Relaxed structures: In0.875Ga0.125As0.4375P0.5625/InP on InP(001)

Each layer is strained to the substrate's lattice, and an alloy is one quasirandom cell.

A superlattice of the two layers (As11Ga2In46P37), relaxed in r2SCAN:
96
Lattice="8.3226 0 0 0 8.3226 0 0 0 35.5047" pbc="T T T"
In 4.199 0.007 0.687
In 4.162 4.159 0.746
In 8.28 8.319 0.715
In 0 4.17 0.81
As 2.091 0 2.208
P 6.227 0.008 2.206
P 2.113 4.172 2.258
P 6.211 4.161 2.254
In 2.111 2.105 3.737
In 6.211 2.063 3.708
In 6.182 6.267 3.69
In 2.148 6.231 3.757
As 8.319 2.087 5.244
As 8.304 6.235 5.193
As 4.164 1.982 5.346
P 4.188 6.339 5.279
In 4.188 4.231 6.72
Ga 4.192 8.24 6.722
In 8.298 4.184 6.778
In 8.3 8.298 6.765
P 6.127 8.299 8.114
P 6.223 4.174 8.209
As 2.192 8.204 8.2
As 2.1 4.271 8.294
In 6.169 2.058 9.596
In 6.22 6.256 9.646
In 2.147 2.052 9.68
Ga 2.107 6.261 9.726
P 0.082 6.259 11.02
As 8.295 2.066 11.117
P 4.082 6.239 11.071
P 4.186 2.083 11.168
In 0.013 4.235 12.586
In 4.152 4.188 12.591
In 8.296 8.249 12.6
In 4.186 8.296 12.569
P 2.084 4.187 14.078
P 6.241 4.204 14.051
As 2.091 8.304 14.111
P 6.23 8.28 14.077
In 6.245 2.087 15.485
In 2.076 2.135 15.572
In 2.13 6.194 15.636
In 6.195 6.234 15.592
As 4.186 2.09 17.092
As 8.298 2.092 17.1
P 4.175 6.227 17.133
As 8.311 6.231 17.119
In 4.177 4.188 18.645
In 4.165 8.291 18.621
In 8.32 0.003 18.66
In 8.307 4.158 18.684
P 2.091 4.163 20.113
P 6.231 4.166 20.144
P 2.092 8.321 20.106
P 6.232 8.319 20.116
In 2.091 2.08 21.577
In 6.232 2.074 21.59
In 2.082 6.243 21.584
In 6.241 6.249 21.599
P 0.004 2.079 23.041
P 4.158 2.079 23.06
P 0.004 6.244 23.055
P 4.157 6.244 23.058
In 0.002 0.004 24.517
In 4.159 0 24.523
In 0.001 4.158 24.516
In 4.16 4.162 24.522
P 2.079 0.001 25.985
P 6.243 0.001 25.983
P 2.08 4.161 25.987
P 6.243 4.161 25.985
In 2.081 2.079 27.451
In 6.241 2.08 27.452
In 2.081 6.245 27.45
In 6.241 6.244 27.45
P 0.001 2.078 28.914
P 4.16 2.077 28.919
P 0.001 6.248 28.913
P 4.16 6.248 28.92
In 0 0.001 30.385
In 4.161 0.002 30.396
In 0.005 4.163 30.369
In 4.155 4.161 30.377
P 2.076 4.163 31.845
P 6.246 4.162 31.824
P 2.075 0.002 31.86
P 6.248 0.003 31.86
In 2.069 2.089 33.321
In 6.254 2.101 33.307
In 2.074 6.238 33.32
In 6.248 6.227 33.303
P 4.167 2.1 34.757
P 8.316 2.108 34.802
P 4.169 6.228 34.766
P 8.314 6.219 34.79
